Relaxed surfaces of InSnF3 (P-1)

Miller indices refer to the conventional cell with roughly a = 5.0 Å, b = 6.4 Å, c = 7.2 Å, alpha = 115.5°, beta = 104.2°, gamma = 94.1°. A slab's termination, or an adsorbate's site, needn't be the most stable one. Unless it was free, the lattice is the bulk crystal's, which may come from another functional.

A (010) slab (18 F, 6 In and 6 Sn atoms), relaxed in r2SCAN+rVV10:
30
Lattice="5.0175 0 0 1.7659 6.9405 0 0 0 29.7392" pbc="T T F"
In 4.861 3.462 7.428
F 0.854 1.356 7.721
Sn 2.559 0.34 8.194
F 2.791 5.369 8.453
F 3.36 2.262 8.83
F 5.686 3.845 9.602
F 1.805 0.29 10.107
Sn 1.736 5.672 10.189
In 4.38 2.439 11.056
F 3.077 4.467 11.177
F 5.563 4.324 12.934
In 4.452 6.494 13.06
Sn 2.058 3.274 13.857
F 0.391 1.449 14.125
F 2.938 5.184 14.356
F 5.267 6.735 15.383
F 1.03 3.528 15.614
Sn 4.38 1.704 15.883
In 3.753 5.424 16.679
F 0.875 0.654 16.806
F 3.361 0.511 18.562
In 2.058 2.539 18.683
Sn 6.468 6.247 19.55
F 4.633 4.688 19.632
F 0.752 1.133 20.138
F 3.078 2.716 20.909
F 5.413 6.55 21.286
Sn 3.879 4.638 21.545
F 5.584 3.622 22.018
In 1.577 1.516 22.311

A (011) slab (24 F, 8 In and 8 Sn atoms), relaxed in r2SCAN+rVV10:
40
Lattice="5.0175 0 0 1.3083 11.4418 0 0 0 28.5219" pbc="T T F"
In 4.078 10.405 7.364
F 1.246 0.842 7.628
Sn 5.084 1.989 8.8
F 5.259 8.715 8.804
F 3.806 0.36 9.071
F 2.798 9.962 9.321
Sn 1.984 7.949 9.495
F 1.161 1.322 10.41
In 2.56 4.26 10.687
F 5.522 6.332 10.666
In 3.979 11.037 11.123
F 1.364 8.694 11.318
F 3.819 2.418 11.675
Sn 4.488 7.485 12.031
F 3.422 5.58 12.411
F 1.214 3.835 12.519
Sn 0.293 1.919 13.008
F 5.783 6.92 13.513
F 3.61 0.564 14.128
In 2.102 9.907 14.136
F 4.314 3.081 14.394
In 2.113 5.18 14.386
F 3.45 8.167 15.009
Sn 2.614 1.725 15.514
F 3.001 11.251 16.003
F 5.81 9.507 16.111
Sn 4.744 7.602 16.49
F 4.105 1.226 16.847
F 2.851 6.393 17.204
In 5.254 4.05 17.399
In 1.654 10.827 17.835
F 3.71 8.754 17.856
F 1.745 2.323 18.112
Sn 2.231 7.138 19.027
F 1.417 5.125 19.201
F 4.118 3.285 19.451
Sn 2.84 1.656 19.722
F 3.973 6.372 19.718
F 1.661 2.803 20.894
In 5.155 4.682 21.158

A (001) slab (18 F, 6 In and 6 Sn atoms), relaxed in r2SCAN+rVV10:
30
Lattice="5.0175 0 0 -0.4577 6.4331 0 0 0 31.6901" pbc="T T F"
F 1.089 3.993 7.698
In 2.591 2.336 8.222
Sn -0.078 5.615 8.254
F 3.771 4.188 9.251
F 1.247 5.713 9.809
F 4.418 0.536 10.311
F 1.614 2.524 10.273
In 2.702 4.639 11.39
Sn 0.823 1.097 11.684
F 4.666 2.711 12.196
F 4.113 0.441 13.385
Sn 3.095 2.112 14.009
In 0.768 5.069 14.496
F 2.174 0.698 15.373
F 4.617 2.385 15.379
F 1.999 4.056 16.311
F 4.441 5.742 16.317
In 0.83 1.372 17.194
Sn 3.521 4.328 17.681
F 2.503 5.999 18.305
F 1.949 3.73 19.495
Sn 0.776 5.344 20.007
In 3.914 1.801 20.3
F -0.015 3.917 21.417
F 2.198 5.905 21.38
F 0.351 0.727 21.881
F 2.845 2.252 22.439
Sn 1.677 0.825 23.436
In 4.025 4.104 23.468
F 0.509 2.447 23.992

A (010) slab (24 F, 8 In and 8 Sn atoms), relaxed in r2SCAN+rVV10 with the first 14 atoms held:
40
Lattice="5.0175 0 0 1.7659 6.9405 0 0 0 35.4406" pbc="T T F"
F 0.395 1.45 14.072
F 2.921 5.216 14.386
F 5.283 6.702 15.353
F 1.026 3.528 15.667
Sn 4.382 1.681 15.881
In 3.844 5.39 16.738
F 0.893 0.67 16.868
F 3.322 0.348 18.573
In 2.137 2.567 18.703
Sn 1.599 6.277 19.559
F 4.955 4.429 19.774
F 0.697 1.255 20.087
F 3.06 2.741 21.055
F 5.586 6.508 21.368
In 4.833 3.461 7.439
F 0.827 1.353 7.723
Sn 2.528 0.336 8.199
F 2.758 5.365 8.467
F 3.331 2.257 8.836
F 5.65 3.849 9.616
F 1.771 0.291 10.111
Sn 1.703 5.675 10.202
In 4.343 2.437 11.067
F 3.036 4.466 11.197
F 5.538 4.335 12.98
In 4.409 6.505 13.063
Sn 2.049 3.306 13.888
Sn 3.932 4.652 21.553
In 1.572 1.453 22.377
F 5.46 3.623 22.461
F 2.944 3.491 24.244
In 1.638 5.521 24.374
Sn 4.278 2.282 25.239
F 2.444 0.726 25.33
F 5.348 4.108 25.825
F 2.649 5.701 26.605
F 3.223 2.592 26.974
Sn 1.686 0.681 27.242
F 5.154 6.604 27.717
In 1.148 4.497 28.002
